Relaxed surfaces of Zr2In (P63/mmc)

Miller indices refer to the conventional cell with roughly a = 5.0 Å, c = 6.1 Å. A slab's termination, or an adsorbate's site, needn't be the most stable one. Unless it was free, the lattice is the bulk crystal's, which may come from another functional.

A (11-20) slab (10 In and 20 Zr atoms), relaxed in r2SCAN:
30
Lattice="6.0509 0 0 0 8.7662 0 0 0 25.1223" pbc="T T F"
In 4.538 2.807 7.394
In 1.513 5.959 7.394
Zr 1.513 2.979 7.543
Zr 4.538 5.787 7.543
Zr 0 0 7.658
Zr 3.025 0 7.658
Zr 0 4.383 9.944
Zr 3.025 4.383 9.944
Zr 4.538 1.479 10.047
Zr 1.513 7.287 10.047
In 1.513 1.466 10.055
In 4.538 7.3 10.055
Zr 0 0 12.561
Zr 3.025 0 12.561
Zr 1.513 2.922 12.561
In 4.538 2.949 12.561
In 1.513 5.817 12.561
Zr 4.538 5.844 12.561
In 1.513 1.466 15.068
Zr 4.538 1.479 15.075
Zr 1.513 7.287 15.075
In 4.538 7.3 15.068
Zr 0 4.383 15.178
Zr 3.025 4.383 15.178
Zr 0 0 17.464
Zr 3.025 0 17.464
Zr 1.513 2.979 17.58
Zr 4.538 5.787 17.58
In 4.538 2.807 17.729
In 1.513 5.959 17.729

A (10-12) slab (10 In and 20 Zr atoms), relaxed in r2SCAN:
30
Lattice="5.0611 0 0 0 10.6517 0 0 0 25.7895" pbc="T T F"
In 2.531 10.305 7.463
Zr 0 5.253 7.553
Zr 0 1.7 8.023
In 2.531 3.779 8.135
Zr 2.531 7.098 8.095
Zr 0 9.083 8.314
Zr 2.531 1.401 9.939
In 0 6.745 10.073
Zr 0 3.475 10.247
Zr 2.531 8.725 10.492
In 0 0.149 10.79
Zr 2.531 5.493 10.799
In 2.531 3.106 12.44
Zr 0 8.442 12.551
Zr 0 5.156 12.895
Zr 2.531 10.482 12.895
Zr 0 1.87 13.238
In 2.531 7.206 13.349
Zr 2.531 4.819 14.991
In 0 10.163 15
Zr 2.531 1.587 15.297
Zr 0 6.837 15.542
In 0 3.567 15.716
Zr 2.531 8.911 15.851
Zr 0 1.229 17.476
Zr 2.531 3.214 17.695
In 2.531 6.533 17.654
Zr 0 8.612 17.767
Zr 0 5.059 18.237
In 2.531 0.007 18.327

A (21-30) slab (28 In and 56 Zr atoms), relaxed in r2SCAN:
84
Lattice="6.0509 0 0 0 26.7811 0 0 0 26.5965" pbc="T T F"
Zr 3.159 26.617 7.733
Zr 5.918 26.617 7.733
In 1.513 24.027 8.049
In 1.513 10.435 8.087
Zr 4.538 23.771 8.128
Zr 4.538 10.399 8.28
In 4.538 7.497 8.54
In 4.538 20.841 8.594
Zr 1.513 21.117 8.649
Zr 1.513 7.589 8.763
In 1.513 2.185 8.921
Zr 3.039 4.859 9.27
Zr 6.037 4.859 9.27
Zr 3.029 18.191 9.342
Zr 6.047 18.191 9.342
In 1.513 15.418 9.61
Zr 4.538 1.917 9.688
Zr 4.538 15.318 9.749
Zr 1.513 12.489 10.159
Zr 1.513 26.205 10.225
In 4.538 12.444 10.278
In 4.538 25.8 10.325
Zr 0.003 22.959 10.723
Zr 3.023 22.959 10.723
Zr 0.004 9.513 10.779
Zr 3.022 9.513 10.779
Zr 4.538 6.704 11.411
In 1.513 20.13 11.377
In 1.513 6.547 11.506
Zr 4.538 20.108 11.458
Zr 1.513 3.533 11.685
In 4.538 3.831 11.926
Zr 1.513 17.252 11.937
In 4.538 17.207 12.013
Zr 0.009 14.397 12.369
Zr 3.016 14.397 12.369
Zr 3.121 0.934 12.464
Zr 5.955 0.934 12.464
In 1.513 11.495 12.939
In 1.513 24.867 12.911
Zr 4.538 11.476 13.032
Zr 4.538 24.826 13.05
Zr 1.513 22.041 13.546
Zr 1.513 8.61 13.565
In 4.538 8.591 13.657
In 4.538 22 13.686
Zr 0.096 19.152 14.133
Zr 2.93 19.152 14.133
Zr 3.035 5.689 14.228
Zr 6.042 5.689 14.228
In 1.513 2.879 14.584
Zr 4.538 2.833 14.659
In 1.513 16.255 14.67
Zr 4.538 16.553 14.911
In 4.538 13.539 15.09
Zr 1.513 26.759 15.138
Zr 1.513 13.382 15.186
In 4.538 26.737 15.22
Zr 3.029 10.573 15.818
Zr 6.047 10.573 15.818
Zr 3.028 23.908 15.874
Zr 6.048 23.908 15.874
In 1.513 7.642 16.319
In 1.513 21.067 16.271
Zr 4.538 7.596 16.438
Zr 4.538 20.661 16.371
Zr 1.513 4.768 16.848
Zr 1.513 18.168 16.909
In 4.538 4.667 16.986
Zr 0.004 1.894 17.255
Zr 3.022 1.894 17.255
Zr 0.013 15.227 17.326
Zr 3.012 15.227 17.326
In 4.538 17.901 17.676
Zr 4.538 12.496 17.834
Zr 4.538 25.75 17.947
In 1.513 26.025 18.002
In 1.513 12.589 18.057
Zr 1.513 9.687 18.317
In 4.538 9.651 18.509
In 4.538 22.84 18.548
Zr 1.513 23.096 18.468
Zr 0.133 20.25 18.863
Zr 2.892 20.25 18.863

A (10-10) slab (16 In and 32 Zr atoms), relaxed in r2SCAN:
48
Lattice="6.0509 0 0 0 10.1223 0 0 0 32.5323" pbc="T T F"
Zr 3.121 0 7.901
Zr 5.955 0 7.901
In 1.513 2.476 8.818
In 1.513 7.647 8.818
Zr 4.538 2.534 9.047
Zr 4.538 7.588 9.047
Zr 1.513 5.061 10.259
Zr 1.513 0 10.493
In 4.538 5.061 10.45
In 4.538 0 10.586
Zr 0.009 2.544 11.826
Zr 3.017 2.544 11.826
Zr 0.009 7.579 11.826
Zr 3.017 7.579 11.826
In 1.513 5.061 13.245
Zr 4.538 5.061 13.35
In 1.513 0 13.401
Zr 4.538 0 13.441
In 4.538 2.544 14.812
Zr 1.513 2.554 14.799
Zr 1.513 7.568 14.799
In 4.538 7.579 14.812
Zr 3.048 5.061 16.238
Zr 6.029 5.061 16.238
Zr 0.022 0 16.294
Zr 3.003 0 16.294
In 1.513 2.517 17.72
Zr 4.538 2.507 17.733
In 1.513 7.605 17.72
Zr 4.538 7.615 17.733
Zr 1.513 5.061 19.091
In 4.538 5.061 19.131
Zr 1.513 0 19.182
In 4.538 0 19.288
Zr 3.034 2.518 20.707
Zr 6.042 2.518 20.707
Zr 3.034 7.605 20.707
Zr 6.042 7.605 20.707
In 1.513 5.061 21.947
Zr 4.538 5.061 22.039
In 1.513 0 22.082
Zr 4.538 0 22.274
Zr 1.513 2.527 23.485
Zr 1.513 7.595 23.485
In 4.538 2.586 23.715
In 4.538 7.537 23.715
Zr 0.096 5.061 24.631
Zr 2.929 5.061 24.631
